Relaxed structures from a DFT study of Ag at the Σ17 (410)[001] symmetric tilt grain boundary in fcc Cu

They can include metastable forms and reference structures, such as a clean host or a free molecule. Learned potentials proposed many of the starting structures, and made any amorphous part.

A bicrystal and its third vector (AgCu161), relaxed in r2SCAN:
162
Lattice="5.3635 -7.3714 -0.0002 5.3635 7.3714 0.0002 -0.0001 0.0007 24.0271" pbc="T T T"
Cu 1.792 -2.368 -0.002
Cu 5.371 -2.367 -0.001
Cu 8.943 -2.366 -0.002
Cu 3.581 -0.565 -0.002
Cu 7.157 -0.561 -0.002
Cu 5.366 3.156 -0.001
Cu 5.368 6.809 -0.001
Cu 5.37 -5.794 1.153
Cu 3.579 1.576 1.153
Cu 7.156 1.579 1.153
Cu 1.793 -0.211 1.534
Cu 5.368 -0.208 1.533
Cu 8.944 -0.207 1.534
Cu 3.581 -2.048 1.854
Cu 7.156 -2.045 1.854
Cu 5.367 5.325 1.856
Cu 5.371 -3.661 2.198
Cu 3.579 3.71 2.198
Cu 7.155 3.711 2.199
Cu 1.794 2.003 2.743
Cu 5.367 2.004 2.742
Cu 8.944 2.006 2.742
Cu 5.369 -7.18 3.212
Cu 3.581 0.189 3.212
Cu 7.155 0.192 3.212
Cu 1.793 -1.554 3.623
Cu 5.369 -1.553 3.622
Cu 8.942 -1.551 3.622
Cu 3.582 -3.253 4.033
Cu 7.156 -3.254 4.033
Cu 5.366 4.118 4.035
Cu 5.369 -4.969 4.447
Cu 3.58 2.401 4.449
Cu 7.155 2.403 4.447
Cu 1.794 0.649 4.907
Cu 5.368 0.647 4.909
Cu 8.943 0.65 4.907
Cu 3.582 -1.102 5.367
Cu 7.154 -1.102 5.368
Cu 5.368 6.273 5.364
Cu 5.368 -2.829 5.795
Cu 3.578 4.543 5.793
Cu 7.157 4.543 5.793
Cu 3.578 -4.546 6.201
Cu 7.157 -4.547 6.201
Cu 5.368 2.821 6.199
Cu 5.368 -6.27 6.625
Cu 3.582 1.095 6.626
Cu 7.154 1.096 6.625
Cu 5.368 -0.657 7.091
Cu 1.792 -0.65 7.08
Cu 8.943 -0.65 7.079
Cu 5.367 4.965 7.533
Cu 3.578 -2.407 7.55
Cu 7.157 -2.407 7.551
Cu 5.367 -4.119 7.966
Cu 3.588 3.246 7.961
Cu 7.147 3.246 7.962
Cu 5.367 1.542 8.375
Cu 1.796 1.551 8.368
Cu 8.939 1.551 8.369
Cu 3.576 -0.197 8.781
Cu 7.158 -0.197 8.78
Cu 5.367 7.182 8.777
Cu 1.77 -2.002 9.236
Cu 8.965 -2.001 9.236
Cu 5.367 -2.009 9.269
Cu 3.552 -3.718 9.79
Cu 7.182 -3.718 9.79
Cu 5.367 3.66 9.81
Cu 5.367 -5.334 10.131
Cu 3.594 2.028 10.143
Cu 7.139 2.027 10.143
Cu 1.783 0.218 10.462
Cu 5.367 0.183 10.47
Cu 8.95 0.219 10.462
Cu 3.512 -1.566 10.84
Cu 7.221 -1.566 10.84
Cu 5.367 5.803 10.855
Cu 5.366 -6.796 12.013
Ag 5.367 -3.137 12.013
Cu 3.585 0.547 12.013
Cu 7.15 0.547 12.013
Cu 1.845 2.321 12.012
Cu 5.368 2.345 12.013
Cu 8.889 2.323 12.013
Cu 3.604 4.203 12.013
Cu 7.129 4.204 12.015
Cu 3.513 -1.565 13.185
Cu 7.222 -1.565 13.186
Cu 5.366 5.802 13.172
Cu 1.783 0.218 13.564
Cu 5.368 0.183 13.557
Cu 8.951 0.219 13.566
Cu 5.367 -5.334 13.896
Cu 3.594 2.026 13.883
Cu 7.141 2.027 13.883
Cu 3.553 -3.717 14.235
Cu 7.183 -3.718 14.234
Cu 5.367 3.659 14.217
Cu 1.769 -2.002 14.79
Cu 5.368 -2.01 14.755
Cu 8.965 -2 14.791
Cu 3.577 -0.197 15.244
Cu 7.158 -0.197 15.245
Cu 5.368 7.182 15.25
Cu 5.368 1.542 15.65
Cu 1.796 1.551 15.656
Cu 8.94 1.552 15.658
Cu 5.369 -4.118 16.06
Cu 3.588 3.246 16.064
Cu 7.147 3.247 16.064
Cu 3.579 -2.406 16.474
Cu 7.158 -2.406 16.475
Cu 5.368 4.966 16.492
Cu 5.368 -0.657 16.934
Cu 1.793 -0.649 16.946
Cu 8.944 -0.648 16.947
Cu 5.369 -6.269 17.4
Cu 3.583 1.096 17.399
Cu 7.155 1.097 17.4
Cu 3.579 -4.545 17.823
Cu 7.158 -4.546 17.823
Cu 5.368 2.822 17.827
Cu 5.37 -2.829 18.229
Cu 3.579 4.544 18.231
Cu 7.157 4.544 18.233
Cu 3.583 -1.102 18.657
Cu 7.155 -1.101 18.656
Cu 5.368 6.273 18.662
Cu 5.369 0.648 19.116
Cu 1.794 0.65 19.117
Cu 8.944 0.653 19.119
Cu 5.369 -4.968 19.577
Cu 3.581 2.402 19.576
Cu 7.156 2.404 19.578
Cu 3.582 -3.253 19.991
Cu 7.157 -3.253 19.99
Cu 5.367 4.12 19.99
Cu 1.794 -1.552 20.402
Cu 5.369 -1.553 20.401
Cu 8.943 -1.551 20.401
Cu 5.369 -7.179 20.813
Cu 3.581 0.19 20.812
Cu 7.156 0.192 20.811
Cu 1.793 2.005 21.281
Cu 5.367 2.004 21.28
Cu 8.944 2.007 21.285
Cu 5.371 -3.661 21.826
Cu 3.581 3.711 21.825
Cu 7.153 3.712 21.825
Cu 3.581 -2.048 22.169
Cu 7.157 -2.045 22.169
Cu 5.367 5.327 22.169
Cu 1.794 -0.209 22.49
Cu 5.368 -0.208 22.489
Cu 8.944 -0.205 22.49
Cu 5.371 -5.794 22.871
Cu 3.58 1.577 22.87
Cu 7.154 1.579 22.871
Cu 3.582 -4.216 24.024
Cu 7.158 -4.216 24.024

A bicrystal and its third vector (Cu162), relaxed in r2SCAN:
162
Lattice="5.3635 -7.3714 0 5.3635 7.3714 0 0 0 23.986" pbc="T T T"
Cu 3.576 -4.213 0
Cu 7.151 -4.213 0
Cu 1.788 -2.364 0
Cu 5.363 -2.364 0
Cu 8.939 -2.364 0
Cu 3.576 -0.56 0
Cu 7.151 -0.56 0
Cu 5.363 3.158 0
Cu 5.363 6.812 0
Cu 5.363 -5.791 1.155
Cu 3.576 1.58 1.155
Cu 7.151 1.58 1.155
Cu 1.788 -0.205 1.535
Cu 5.363 -0.205 1.535
Cu 8.939 -0.205 1.535
Cu 3.576 -2.044 1.856
Cu 7.151 -2.044 1.856
Cu 5.363 5.328 1.856
Cu 5.363 -3.659 2.2
Cu 3.576 3.713 2.2
Cu 7.151 3.713 2.2
Cu 1.788 2.007 2.744
Cu 5.363 2.007 2.744
Cu 8.939 2.007 2.744
Cu 5.363 -7.178 3.213
Cu 3.576 0.193 3.213
Cu 7.151 0.193 3.213
Cu 1.788 -1.55 3.623
Cu 5.363 -1.55 3.623
Cu 8.939 -1.55 3.623
Cu 3.576 -3.251 4.034
Cu 7.151 -3.251 4.034
Cu 5.363 4.121 4.034
Cu 5.363 -4.967 4.448
Cu 3.576 2.404 4.448
Cu 7.151 2.404 4.448
Cu 1.788 0.651 4.908
Cu 5.363 0.651 4.908
Cu 8.939 0.651 4.908
Cu 3.576 -1.099 5.367
Cu 7.151 -1.099 5.367
Cu 5.363 6.273 5.367
Cu 5.363 -2.826 5.793
Cu 3.576 4.546 5.793
Cu 7.151 4.546 5.793
Cu 3.576 -4.546 6.2
Cu 7.151 -4.546 6.2
Cu 5.363 2.826 6.2
Cu 5.363 -6.273 6.626
Cu 3.576 1.099 6.626
Cu 7.151 1.099 6.626
Cu 1.788 -0.651 7.085
Cu 5.363 -0.651 7.085
Cu 8.939 -0.651 7.085
Cu 3.576 -2.404 7.545
Cu 7.151 -2.404 7.545
Cu 5.363 4.967 7.545
Cu 5.363 -4.121 7.959
Cu 3.576 3.251 7.959
Cu 7.151 3.251 7.959
Cu 1.788 1.55 8.37
Cu 5.363 1.55 8.37
Cu 8.939 1.55 8.37
Cu 3.576 -0.193 8.78
Cu 7.151 -0.193 8.78
Cu 5.363 7.178 8.78
Cu 1.788 -2.007 9.249
Cu 5.363 -2.007 9.249
Cu 8.939 -2.007 9.249
Cu 3.576 -3.713 9.793
Cu 7.151 -3.713 9.793
Cu 5.363 3.659 9.793
Cu 5.363 -5.328 10.137
Cu 3.576 2.044 10.137
Cu 7.151 2.044 10.137
Cu 1.788 0.205 10.458
Cu 5.363 0.205 10.458
Cu 8.939 0.205 10.458
Cu 3.576 -1.58 10.838
Cu 7.151 -1.58 10.838
Cu 5.363 5.791 10.838
Cu 5.363 -6.812 11.993
Cu 5.363 -3.158 11.993
Cu 3.576 0.56 11.993
Cu 7.151 0.56 11.993
Cu 1.788 2.364 11.993
Cu 5.363 2.364 11.993
Cu 8.939 2.364 11.993
Cu 3.576 4.213 11.993
Cu 7.151 4.213 11.993
Cu 3.576 -1.58 13.148
Cu 7.151 -1.58 13.148
Cu 5.363 5.791 13.148
Cu 1.788 0.205 13.528
Cu 5.363 0.205 13.528
Cu 8.939 0.205 13.528
Cu 5.363 -5.328 13.849
Cu 3.576 2.044 13.849
Cu 7.151 2.044 13.849
Cu 3.576 -3.713 14.193
Cu 7.151 -3.713 14.193
Cu 5.363 3.659 14.193
Cu 1.788 -2.007 14.737
Cu 5.363 -2.007 14.737
Cu 8.939 -2.007 14.737
Cu 3.576 -0.193 15.206
Cu 7.151 -0.193 15.206
Cu 5.363 7.178 15.206
Cu 1.788 1.55 15.616
Cu 5.363 1.55 15.616
Cu 8.939 1.55 15.616
Cu 5.363 -4.121 16.027
Cu 3.576 3.251 16.027
Cu 7.151 3.251 16.027
Cu 3.576 -2.404 16.441
Cu 7.151 -2.404 16.441
Cu 5.363 4.967 16.441
Cu 1.788 -0.651 16.901
Cu 5.363 -0.651 16.901
Cu 8.939 -0.651 16.901
Cu 5.363 -6.273 17.36
Cu 3.576 1.099 17.36
Cu 7.151 1.099 17.36
Cu 3.576 -4.546 17.786
Cu 7.151 -4.546 17.786
Cu 5.363 2.826 17.786
Cu 5.363 -2.826 18.193
Cu 3.576 4.546 18.193
Cu 7.151 4.546 18.193
Cu 3.576 -1.099 18.619
Cu 7.151 -1.099 18.619
Cu 5.363 6.273 18.619
Cu 1.788 0.651 19.078
Cu 5.363 0.651 19.078
Cu 8.939 0.651 19.078
Cu 5.363 -4.967 19.538
Cu 3.576 2.404 19.538
Cu 7.151 2.404 19.538
Cu 3.576 -3.251 19.952
Cu 7.151 -3.251 19.952
Cu 5.363 4.121 19.952
Cu 1.788 -1.55 20.363
Cu 5.363 -1.55 20.363
Cu 8.939 -1.55 20.363
Cu 5.363 -7.178 20.773
Cu 3.576 0.193 20.773
Cu 7.151 0.193 20.773
Cu 1.788 2.007 21.242
Cu 5.363 2.007 21.242
Cu 8.939 2.007 21.242
Cu 5.363 -3.659 21.786
Cu 3.576 3.713 21.786
Cu 7.151 3.713 21.786
Cu 3.576 -2.044 22.13
Cu 7.151 -2.044 22.13
Cu 5.363 5.328 22.13
Cu 1.788 -0.205 22.451
Cu 5.363 -0.205 22.451
Cu 8.939 -0.205 22.451
Cu 5.363 -5.791 22.831
Cu 3.576 1.58 22.831
Cu 7.151 1.58 22.831

A bicrystal and its third vector (AgCu53), relaxed in r2SCAN:
54
Lattice="3.5757 0 0 -1.7878 7.3714 -0.0001 -0.0001 -0.0003 24.0893" pbc="T T T"
Cu 1.79 3.162 0.002
Cu 0.003 5.011 0
Cu 1.791 6.819 0
Cu 0.003 1.586 1.154
Cu 0.003 7.172 1.536
Cu 1.791 5.333 1.855
Cu 0.003 3.718 2.2
Cu 1.791 2.013 2.741
Cu 0.003 0.2 3.212
Cu 0.003 5.826 3.623
Cu 1.791 4.125 4.033
Cu 0.003 2.41 4.446
Cu 1.791 0.655 4.905
Cu 1.791 6.274 5.363
Cu 0.003 4.543 5.792
Cu 1.791 2.824 6.202
Cu 0.003 1.098 6.622
Cu 0.003 6.717 7.076
Cu 1.791 4.96 7.542
Cu 0.002 3.243 7.967
Cu 1.791 1.541 8.367
Cu 1.79 7.172 8.77
Cu 0.002 5.37 9.242
Cu 1.79 3.651 9.79
Cu 0.002 2.006 10.138
Cu 1.79 0.205 10.467
Cu 1.789 5.834 10.846
Cu 0.002 0.549 12.045
Cu 1.79 2.261 12.045
Ag 0.002 4.214 12.045
Cu 1.789 5.835 13.243
Cu 1.79 0.205 13.622
Cu 0.002 2.007 13.95
Cu 1.79 3.651 14.299
Cu 0.002 5.371 14.847
Cu 1.79 7.173 15.319
Cu 1.79 1.542 15.722
Cu 0.002 3.243 16.122
Cu 1.79 4.961 16.547
Cu 0.002 6.718 17.013
Cu 0.003 1.098 17.467
Cu 1.79 2.825 17.887
Cu 0.002 4.544 18.297
Cu 1.79 6.274 18.726
Cu 1.79 0.656 19.184
Cu 0.003 2.41 19.643
Cu 1.791 4.125 20.056
Cu 0.003 5.826 20.466
Cu 0.003 0.2 20.878
Cu 1.791 2.014 21.348
Cu 0.003 3.719 21.888
Cu 1.791 5.334 22.233
Cu 0.003 7.172 22.553
Cu 0.003 1.588 22.935

A bicrystal and its third vector (Cu54), relaxed in r2SCAN:
{"group": "Cmcm", "cell": {"a": 3.576, "b": 14.743, "c": 23.981}, "sites": [["Cu", "4c", 0, 0.0374, 0.25], ["Cu", "4c", 0, 0.2853, 0.25], ["Cu", "4c", 0, 0.3401, 0.75], ["Cu", "8f", 0, 0.0136, 0.616], ["Cu", "8f", 0, 0.0744, 0.0263], ["Cu", "8f", 0, 0.1077, 0.7018], ["Cu", "8f", 0, 0.1381, 0.1726], ["Cu", "8f", 0, 0.1634, 0.5645], ["Cu", "8f", 0, 0.2201, 0.0818], ["Cu", "8f", 0, 0.2523, 0.6582], ["Cu", "8f", 0, 0.3084, 0.5085], ["Cu", "8f", 0, 0.3635, 0.1356], ["Cu", "8f", 0, 0.3953, 0.5989], ["Cu", "8f", 0, 0.4556, 0.0453], ["Cu", "8f", 0, 0.4865, 0.6859]]}
